Relaxed structures from a DFT study of Ti at the Σ13 (510)[001] symmetric tilt grain boundary in fcc Cu

They can include metastable forms and reference structures, such as a clean host or a free molecule. Learned potentials proposed many of the starting structures, and made any amorphous part.

A bicrystal and its third vector (Cu203Ti, net moment 0.9 μB), relaxed in r2SCAN:
204
Lattice="10.727 0 0 0 9.1162 0 0.0001 0.0001 24.352" pbc="T T T"
Cu 2.686 0.601 0.001
Cu 6.262 0.599 0.001
Cu 9.838 0.599 0.001
Cu 0.897 4.284 0.001
Cu 4.475 4.284 0.002
Cu 8.05 4.286 0.001
Cu 2.686 6.122 0.001
Cu 6.263 6.123 0.001
Cu 9.836 6.123 0.001
Cu 0.898 7.96 0.001
Cu 4.475 7.96 0.001
Cu 8.05 7.958 0.001
Cu 2.686 2.714 1.157
Cu 6.263 2.712 1.159
Cu 9.836 2.712 1.159
Cu 0.898 0.911 1.521
Cu 4.475 0.911 1.521
Cu 8.05 0.909 1.521
Cu 2.686 8.116 1.772
Cu 6.262 8.118 1.774
Cu 9.838 8.118 1.774
Cu 0.898 6.393 1.904
Cu 4.474 6.393 1.904
Cu 8.05 6.393 1.907
Cu 6.262 4.803 2.25
Cu 9.837 4.803 2.25
Cu 2.686 4.805 2.253
Cu 0.9 3.073 2.752
Cu 4.472 3.073 2.752
Cu 8.05 3.072 2.756
Cu 2.686 1.211 3.157
Cu 6.261 1.21 3.161
Cu 9.838 1.21 3.161
Cu 0.901 8.513 3.494
Cu 4.471 8.513 3.494
Cu 8.05 8.512 3.496
Cu 2.686 6.784 3.819
Cu 6.259 6.783 3.816
Cu 9.84 6.783 3.816
Cu 0.901 5.113 4.12
Cu 4.471 5.113 4.119
Cu 8.05 5.113 4.121
Cu 2.686 3.377 4.464
Cu 6.256 3.379 4.459
Cu 9.844 3.379 4.459
Cu 0.903 1.586 4.84
Cu 4.47 1.586 4.84
Cu 8.05 1.584 4.835
Cu 2.686 8.916 5.223
Cu 6.257 8.913 5.222
Cu 9.843 8.914 5.222
Cu 0.903 7.158 5.603
Cu 4.47 7.158 5.603
Cu 8.05 7.159 5.6
Cu 2.686 5.418 5.941
Cu 6.256 5.419 5.932
Cu 9.843 5.419 5.932
Cu 0.902 3.694 6.243
Cu 4.47 3.694 6.243
Cu 8.05 3.687 6.225
Cu 2.686 1.956 6.579
Cu 6.258 1.954 6.564
Cu 9.841 1.954 6.564
Cu 0.904 0.2 6.947
Cu 4.469 0.2 6.947
Cu 8.05 0.2 6.935
Cu 2.686 7.52 7.335
Cu 6.256 7.528 7.323
Cu 9.844 7.528 7.323
Cu 0.905 5.733 7.72
Cu 4.468 5.733 7.721
Cu 8.05 5.727 7.688
Cu 6.262 3.994 8.047
Cu 9.837 3.994 8.047
Cu 2.686 4.002 8.069
Cu 8.05 2.326 8.349
Cu 0.9 2.329 8.359
Cu 4.473 2.329 8.36
Cu 2.686 0.589 8.687
Cu 6.263 0.6 8.663
Cu 9.837 0.6 8.663
Cu 0.902 7.906 9.009
Cu 4.471 7.906 9.009
Cu 8.05 7.894 8.991
Cu 6.28 6.043 9.393
Cu 9.82 6.044 9.392
Cu 2.686 6.031 9.464
Cu 0.886 4.31 9.946
Cu 4.486 4.31 9.946
Cu 8.05 4.306 9.912
Cu 2.686 2.712 10.273
Cu 6.269 2.711 10.264
Cu 9.831 2.711 10.264
Cu 0.893 0.985 10.395
Cu 4.48 0.985 10.395
Cu 8.05 0.992 10.392
Cu 6.283 8.221 10.63
Cu 9.817 8.221 10.63
Cu 2.686 8.182 10.68
Cu 0.828 6.433 11.01
Cu 4.544 6.434 11.009
Cu 8.051 6.39 11.017
Cu 2.687 1.144 12.177
Cu 6.292 1.138 12.177
Cu 9.808 1.138 12.177
Cu 0.863 2.923 12.177
Cu 4.51 2.922 12.177
Cu 8.05 2.996 12.177
Cu 6.234 4.813 12.177
Cu 9.866 4.813 12.184
Ti 2.687 4.855 12.177
Cu 0.873 8.525 12.177
Cu 4.5 8.525 12.177
Cu 8.05 8.495 12.177
Cu 0.83 6.435 13.346
Cu 4.544 6.434 13.345
Cu 8.049 6.392 13.338
Cu 2.687 8.183 13.674
Cu 6.283 8.222 13.724
Cu 9.817 8.221 13.724
Cu 0.893 0.985 13.959
Cu 4.48 0.985 13.959
Cu 8.05 0.992 13.962
Cu 2.687 2.712 14.081
Cu 6.269 2.711 14.09
Cu 9.832 2.711 14.09
Cu 0.887 4.311 14.408
Cu 4.486 4.311 14.408
Cu 8.05 4.306 14.442
Cu 2.687 6.031 14.89
Cu 6.279 6.044 14.962
Cu 9.821 6.043 14.96
Cu 0.902 7.907 15.345
Cu 4.471 7.907 15.345
Cu 8.05 7.894 15.363
Cu 2.687 0.589 15.667
Cu 6.263 0.6 15.691
Cu 9.837 0.6 15.691
Cu 0.9 2.329 15.994
Cu 4.473 2.329 15.994
Cu 8.05 2.327 16.005
Cu 2.687 4.002 16.285
Cu 6.263 3.995 16.307
Cu 9.837 3.995 16.307
Cu 0.905 5.733 16.634
Cu 4.468 5.733 16.634
Cu 8.05 5.728 16.666
Cu 2.687 7.521 17.019
Cu 6.256 7.529 17.031
Cu 9.844 7.528 17.031
Cu 0.904 0.2 17.407
Cu 4.469 0.2 17.407
Cu 8.05 0.2 17.419
Cu 2.686 1.956 17.775
Cu 6.259 1.954 17.79
Cu 9.841 1.954 17.79
Cu 0.902 3.695 18.111
Cu 4.47 3.695 18.111
Cu 8.05 3.687 18.129
Cu 2.686 5.418 18.413
Cu 6.257 5.42 18.422
Cu 9.843 5.42 18.422
Cu 0.903 7.158 18.751
Cu 4.47 7.158 18.751
Cu 8.05 7.159 18.754
Cu 2.686 8.916 19.131
Cu 6.257 8.914 19.133
Cu 9.843 8.914 19.133
Cu 0.903 1.587 19.514
Cu 4.47 1.587 19.514
Cu 8.05 1.585 19.519
Cu 2.686 3.377 19.89
Cu 6.256 3.379 19.895
Cu 9.844 3.379 19.895
Cu 0.901 5.113 20.234
Cu 4.472 5.113 20.234
Cu 8.05 5.113 20.233
Cu 2.686 6.784 20.535
Cu 6.26 6.783 20.538
Cu 9.84 6.783 20.538
Cu 0.901 8.514 20.86
Cu 4.472 8.514 20.86
Cu 8.05 8.513 20.858
Cu 2.686 1.212 21.197
Cu 6.261 1.211 21.193
Cu 9.839 1.211 21.193
Cu 0.901 3.074 21.602
Cu 4.472 3.074 21.602
Cu 8.05 3.072 21.598
Cu 2.686 4.805 22.1
Cu 6.262 4.804 22.104
Cu 9.837 4.804 22.104
Cu 8.05 6.393 22.447
Cu 0.898 6.393 22.45
Cu 4.474 6.393 22.45
Cu 2.686 8.116 22.582
Cu 6.262 8.118 22.58
Cu 9.838 8.118 22.58
Cu 0.898 0.911 22.833
Cu 4.475 0.911 22.833
Cu 8.05 0.909 22.833
Cu 2.686 2.715 23.197
Cu 6.263 2.712 23.195
Cu 9.836 2.712 23.195

A bicrystal and its third vector (Cu67Ti), relaxed in r2SCAN:
68
Lattice="3.5757 0 0 0 9.1162 -0.0001 -0.0002 -0.0003 24.3785" pbc="T T T"
Cu 2.684 0.601 0
Cu 0.896 4.29 0.013
Cu 2.684 6.124 0
Cu 0.896 7.961 0
Cu 2.684 2.714 1.158
Cu 0.896 0.911 1.521
Cu 2.684 8.117 1.773
Cu 0.896 6.395 1.904
Cu 2.684 4.807 2.251
Cu 0.896 3.077 2.752
Cu 2.684 1.212 3.156
Cu 0.896 8.513 3.494
Cu 2.684 6.784 3.819
Cu 0.896 5.115 4.121
Cu 2.684 3.381 4.459
Cu 0.896 1.591 4.834
Cu 2.684 8.919 5.218
Cu 0.897 7.158 5.603
Cu 2.684 5.418 5.937
Cu 0.897 3.697 6.238
Cu 2.684 1.96 6.566
Cu 0.897 0.205 6.933
Cu 2.685 7.522 7.321
Cu 0.897 5.729 7.714
Cu 2.685 3.998 8.061
Cu 0.897 2.334 8.355
Cu 2.685 0.598 8.657
Cu 0.897 7.908 8.987
Cu 2.685 6.04 9.425
Cu 0.898 4.314 9.971
Cu 2.685 2.701 10.268
Cu 0.897 0.98 10.383
Cu 2.685 8.229 10.639
Cu 0.898 6.468 11.008
Cu 2.685 1.126 12.19
Cu 0.898 2.883 12.19
Ti 2.687 4.856 12.191
Cu 0.897 8.534 12.19
Cu 0.898 6.469 13.372
Cu 2.685 8.23 13.742
Cu 0.897 0.98 13.997
Cu 2.685 2.701 14.112
Cu 0.898 4.314 14.409
Cu 2.686 6.041 14.956
Cu 0.897 7.909 15.393
Cu 2.685 0.598 15.723
Cu 0.897 2.334 16.026
Cu 2.685 3.998 16.32
Cu 0.897 5.73 16.667
Cu 2.685 7.524 17.059
Cu 0.897 0.206 17.447
Cu 2.685 1.961 17.814
Cu 0.897 3.698 18.142
Cu 2.685 5.419 18.443
Cu 0.897 7.16 18.777
Cu 2.684 8.92 19.163
Cu 0.896 1.592 19.547
Cu 2.684 3.381 19.921
Cu 0.897 5.116 20.258
Cu 2.684 6.785 20.56
Cu 0.896 8.515 20.886
Cu 2.684 1.214 21.226
Cu 0.896 3.077 21.629
Cu 2.684 4.808 22.127
Cu 0.896 6.395 22.475
Cu 2.684 8.117 22.606
Cu 0.896 0.912 22.859
Cu 2.684 2.719 23.225
